Relaxed structures from a DFT study of the reaction O-H* + TaCl5 → O-TaCl4* + HCl (first ligand exchange) on α-cristobalite SiO2(101) with 4.9 single silanols per nm²

They can include metastable forms and reference structures, such as a clean host or a free molecule. Learned potentials proposed many of the starting structures, and made any amorphous part.

A slab (Cl4H15O64Si32Ta), relaxed in r2SCAN+rVV10 with the first 40 atoms held:
116
Lattice="12.8567 0 0 -2.0524 12.6918 0 0 0 25" pbc="T T F"
H 7.08 2.814 6
H 3.353 5.987 6
H -0.375 9.16 6
H 8.755 12.333 6
H 1.73 0.184 6.474
H 10.859 3.357 6.474
H 7.132 6.53 6.474
H 3.405 9.703 6.474
O 5.86 1.102 7.332
O 2.133 4.275 7.332
O 11.262 7.448 7.332
O 7.535 10.621 7.332
Si 6.589 2.542 7.355
Si 2.862 5.715 7.355
Si -0.866 8.888 7.355
Si 8.264 12.061 7.355
Si 2.254 0.295 7.843
O 9.267 0.518 7.774
Si 11.383 3.467 7.843
O 5.539 3.691 7.774
Si 7.656 6.64 7.843
O 1.812 6.864 7.774
Si 3.929 9.813 7.843
O 10.941 10.037 7.774
O 0 2.816 7.898
O 9.129 5.989 7.898
O 5.402 9.162 7.898
O 1.675 12.335 7.898
Si 5.232 0.017 8.345
O 2.383 1.84 8.29
Si 1.505 3.19 8.345
O 11.512 5.013 8.29
Si 10.634 6.363 8.345
O 7.785 8.186 8.29
Si 6.907 9.536 8.345
O 4.058 11.358 8.29
O 7.806 2.577 8.414
O 4.078 5.75 8.414
O 0.351 8.923 8.414
O 9.481 12.096 8.414
Si 1.647 8.063 8.848
Si 10.776 11.24 8.843
Si 9.108 1.719 8.854
O 10.408 2.676 8.863
Si 5.378 4.893 8.857
O 6.681 5.847 8.863
O 2.949 9.02 8.867
O -0.77 12.187 8.866
O 5.251 0.633 9.842
O 1.537 3.837 9.818
O 10.653 7.009 9.822
O 6.956 10.153 9.832
O 1.417 7.481 10.336
O 10.54 10.669 10.331
O 8.941 1.14 10.354
O 5.187 4.337 10.362
O 0.157 2.11 11.226
Si 4.65 0.392 11.318
Si 0.894 3.552 11.265
O 9.266 5.315 11.256
Si 10.023 6.746 11.283
O 5.5 8.501 11.272
Si 6.322 9.896 11.288
O 1.821 11.654 11.31
O -0.154 4.721 11.628
O 5.315 11.116 11.614
O 3.623 1.573 11.697
O 8.995 7.931 11.653
Si 11.077 10.841 11.842
Si 9.452 1.342 11.881
Si 5.7 4.525 11.891
Si 1.955 7.613 11.854
O -0.307 10.17 11.946
O 3.434 7.002 11.982
O 10.93 0.727 12.1
O 7.173 3.9 12.075
O 9.558 2.903 12.267
O 5.806 6.08 12.318
O 2.073 9.18 12.279
Si 1.214 10.533 12.282
O -1.595 12.39 12.262
O 5.826 0.385 12.425
Si 12.478 1.083 12.366
O 2.07 3.589 12.37
Si 8.712 4.276 12.376
O 11.215 6.768 12.375
Si 4.943 7.443 12.372
O 7.473 9.889 12.418
O 8.417 0.554 12.84
Si 3.385 2.752 12.791
Si -0.362 5.865 12.76
O 0.944 6.822 12.832
Si 8.813 9.062 12.808
O 10.068 10.083 12.833
Si 5.113 12.226 12.769
O 4.674 3.72 12.851
O -0.164 1.765 13.829
O 1.305 11.154 13.818
O 8.845 4.938 13.851
O 5.073 8.056 13.863
H 4.992 9.005 14.015
O 4.924 11.384 14.145
H 0.733 1.73 14.19
O 2.984 2.139 14.239
H 9.736 5.052 14.205
O -0.724 5.178 14.187
O 8.727 8.421 14.284
H -0.376 4.297 14.361
H 8.16 7.657 14.418
H 3.63 1.65 14.767
H 4.508 11.817 14.9
Cl -0.449 9.245 15.358
Ta 1.052 10.963 15.624
Cl 4.675 0.05 16.055
Cl -0.559 12.298 16.528
Cl 2.499 9.581 16.712
